Relaxed surfaces of KB2CdPt4 (I-42m)

Miller indices refer to the conventional cell with roughly a = 5.4 Å, c = 10.6 Å. A slab's termination, or an adsorbate's site, needn't be the most stable one. Unless it was free, the lattice is the bulk crystal's, which may come from another functional.

A (001) slab (4 B, 2 Cd, 2 K and 8 Pt atoms), relaxed in r2SCAN with the first 8 atoms held:
16
Lattice="5.5009 0 0 0 5.5009 0 0 0 23.6713" pbc="T T F"
Pt 1.825 1.825 6.676
Pt 3.675 3.675 6.676
B 2.75 0 6.793
B 0 2.75 6.793
Pt 4.575 0.926 6.952
Pt 0.926 4.575 6.952
Cd 0 0 9.371
K 2.75 2.75 9.371
Pt 0.93 0.93 11.839
Pt 4.571 4.571 11.839
B 2.75 0 11.985
B 0 2.75 11.985
Pt 3.683 1.818 12.169
Pt 1.818 3.683 12.169
Cd 2.75 2.75 14.623
K 0 0 14.804

A (001) slab with CO added as an adsorbate (4 B, 1 C, 2 Cd, 2 K, 1 O and 8 Pt atoms), relaxed in r2SCAN with the first 8 atoms held:
18
Lattice="5.5009 0 0 0 5.5009 0 0 0 23.6713" pbc="T T F"
K 0 0 6.392
Cd 2.75 2.75 6.505
Pt 3.683 1.818 8.96
Pt 1.818 3.683 8.96
B 2.75 0 9.165
B 0 2.75 9.165
Pt 0.932 0.932 9.371
Pt 4.568 4.568 9.371
K 2.756 2.743 11.829
Cd 0.014 5.487 11.818
Pt 4.594 0.904 14.304
Pt 0.919 4.58 14.308
B 0.005 2.742 14.436
B 2.757 5.493 14.436
Pt 1.801 1.787 14.703
Pt 3.712 3.698 14.704
C 2.748 2.751 16.161
O 2.74 2.761 17.322
